Relaxed structures: ZrO

In ZrO, one Zr atom in 18 (6-fold site) was replaced by K, Y or La. All runs used one cell of 36 atoms, in which the atoms and the lattice relaxed.

K substituting for Zr (6-fold site) in ZrO (P-62m), 1 in 18, relaxed in r2SCAN:
{"group": "R3", "cell": {"a": 9.258, "c": 19.035}, "sites": [["K", "3a", 0, 0, 0.5832], ["O", "9b", 0.0651, 0.1995, 0.3335], ["O", "9b", 0.0654, 0.1972, 0.0003], ["O", "9b", 0.0655, 0.1989, 0.1678], ["O", "9b", 0.0664, 0.1986, 0.832], ["O", "9b", 0.067, 0.2115, 0.495], ["O", "9b", 0.0687, 0.2123, 0.6713], ["Zr", "3a", 0, 0, 0.0841], ["Zr", "3a", 0, 0, 0.2508], ["Zr", "3a", 0, 0, 0.4175], ["Zr", "3a", 0, 0, 0.7482], ["Zr", "3a", 0, 0, 0.916], ["Zr", "9b", 0.0002, 0.3283, 0.9167], ["Zr", "9b", 0.0004, 0.3308, 0.0834], ["Zr", "9b", 0.001, 0.6669, 0.6679], ["Zr", "9b", 0.0014, 0.6679, 0.4988]]}

K substituting for Zr (6-fold site) in ZrO (P-62m), 1 in 18, relaxed in PBEsol:
{"group": "R3", "cell": {"a": 9.205, "c": 18.828}, "sites": [["K", "3a", 0, 0, 0.5831], ["O", "9b", 0.0648, 0.1969, 0.0004], ["O", "9b", 0.0651, 0.1996, 0.3335], ["O", "9b", 0.0653, 0.1988, 0.168], ["O", "9b", 0.0659, 0.1983, 0.8319], ["O", "9b", 0.0675, 0.2114, 0.4949], ["O", "9b", 0.0688, 0.2117, 0.6713], ["Zr", "3a", 0, 0, 0.0843], ["Zr", "3a", 0, 0, 0.251], ["Zr", "3a", 0, 0, 0.4175], ["Zr", "3a", 0, 0, 0.7481], ["Zr", "3a", 0, 0, 0.916], ["Zr", "9b", 0.0002, 0.3305, 0.0834], ["Zr", "9b", 0.0011, 0.6669, 0.6676], ["Zr", "9b", 0.0012, 0.6673, 0.4991], ["Zr", "9b", 0.0045, 0.3375, 0.5833]]}

Y substituting for Zr (6-fold site) in ZrO (P-62m), 1 in 18, relaxed in r2SCAN:
{"group": "R3", "cell": {"a": 9.219, "c": 19.057}, "sites": [["O", "9b", 0.0635, 0.198, 0.3336], ["O", "9b", 0.0635, 0.1978, 0.1669], ["O", "9b", 0.0643, 0.1981, 0.0003], ["O", "9b", 0.0645, 0.203, 0.498], ["O", "9b", 0.0649, 0.1985, 0.8328], ["O", "9b", 0.0653, 0.2033, 0.6685], ["Y", "3a", 0, 0, 0.5833], ["Zr", "3a", 0, 0, 0.0836], ["Zr", "3a", 0, 0, 0.2502], ["Zr", "3a", 0, 0, 0.4166], ["Zr", "3a", 0, 0, 0.7498], ["Zr", "3a", 0, 0, 0.9165], ["Zr", "9b", 0.0004, 0.6667, 0.8332], ["Zr", "9b", 0.0008, 0.667, 0.0001], ["Zr", "9b", 0.001, 0.3339, 0.75], ["Zr", "9b", 0.0027, 0.3334, 0.9167]]}

Y substituting for Zr (6-fold site) in ZrO (P-62m), 1 in 18, relaxed in PBEsol:
{"group": "R3", "cell": {"a": 9.161, "c": 18.872}, "sites": [["O", "9b", 0.0633, 0.1978, 0.8336], ["O", "9b", 0.0634, 0.1981, 0.0002], ["O", "9b", 0.0637, 0.1977, 0.667], ["O", "9b", 0.0642, 0.1982, 0.4994], ["O", "9b", 0.0642, 0.2029, 0.1646], ["O", "9b", 0.0648, 0.2031, 0.3352], ["Y", "3a", 0, 0, 0.2499], ["Zr", "3a", 0, 0, 0.0832], ["Zr", "3a", 0, 0, 0.4165], ["Zr", "3a", 0, 0, 0.5832], ["Zr", "3a", 0, 0, 0.7503], ["Zr", "3a", 0, 0, 0.9169], ["Zr", "9b", 0.0001, 0.3357, 0.25], ["Zr", "9b", 0.0004, 0.667, 0.4999], ["Zr", "9b", 0.0007, 0.6673, 0.6668], ["Zr", "9b", 0.001, 0.334, 0.4167]]}

La substituting for Zr (6-fold site) in ZrO (P-62m), 1 in 18, relaxed in r2SCAN:
{"group": "R3", "cell": {"a": 9.262, "c": 19.206}, "sites": [["La", "3a", 0, 0, 0.2499], ["O", "9b", 0.0635, 0.1974, 0.8339], ["O", "9b", 0.0638, 0.1982, 0], ["O", "9b", 0.0642, 0.1972, 0.6671], ["O", "9b", 0.0658, 0.1987, 0.4994], ["O", "9b", 0.0672, 0.2091, 0.1607], ["O", "9b", 0.0687, 0.2098, 0.3388], ["Zr", "3a", 0, 0, 0.0817], ["Zr", "3a", 0, 0, 0.4178], ["Zr", "3a", 0, 0, 0.5833], ["Zr", "3a", 0, 0, 0.7505], ["Zr", "3a", 0, 0, 0.9169], ["Zr", "9b", 0.002, 0.6681, 0.4992], ["Zr", "9b", 0.0026, 0.6692, 0.6674], ["Zr", "9b", 0.0027, 0.3355, 0.4167], ["Zr", "9b", 0.0045, 0.3334, 0.5833]]}

La substituting for Zr (6-fold site) in ZrO (P-62m), 1 in 18, relaxed in PBEsol:
{"group": "R3", "cell": {"a": 9.202, "c": 19.014}, "sites": [["La", "3a", 0, 0, 0.5832], ["O", "9b", 0.0632, 0.1973, 0.1674], ["O", "9b", 0.0633, 0.1982, 0.3333], ["O", "9b", 0.0636, 0.1968, 0.0004], ["O", "9b", 0.065, 0.1983, 0.8326], ["O", "9b", 0.0669, 0.2089, 0.4942], ["O", "9b", 0.0684, 0.2096, 0.6721], ["Zr", "3a", 0, 0, 0.0839], ["Zr", "3a", 0, 0, 0.2503], ["Zr", "3a", 0, 0, 0.4151], ["Zr", "3a", 0, 0, 0.751], ["Zr", "3a", 0, 0, 0.9166], ["Zr", "9b", 0.0003, 0.3374, 0.5834], ["Zr", "9b", 0.002, 0.6682, 0.8327], ["Zr", "9b", 0.0027, 0.6692, 0.0007], ["Zr", "9b", 0.0029, 0.3358, 0.75]]}

La substituting for Zr (6-fold site) in ZrO (P-62m), 1 in 18, relaxed in HISS:
{"group": "R3", "cell": {"a": 9.211, "c": 19.085}, "sites": [["La", "3a", 0, 0, 0.5833], ["O", "9b", 0.0633, 0.1973, 0.1671], ["O", "9b", 0.0633, 0.1978, 0.3333], ["O", "9b", 0.0642, 0.1974, 0.0004], ["O", "9b", 0.0655, 0.1987, 0.8328], ["O", "9b", 0.067, 0.209, 0.4941], ["O", "9b", 0.0685, 0.2098, 0.6722], ["Zr", "3a", 0, 0, 0.0837], ["Zr", "3a", 0, 0, 0.25], ["Zr", "3a", 0, 0, 0.415], ["Zr", "3a", 0, 0, 0.7512], ["Zr", "3a", 0, 0, 0.9167], ["Zr", "9b", 0.0018, 0.668, 0.8326], ["Zr", "9b", 0.0024, 0.6688, 0.0007], ["Zr", "9b", 0.0025, 0.3353, 0.75], ["Zr", "9b", 0.0047, 0.3336, 0.9167]]}
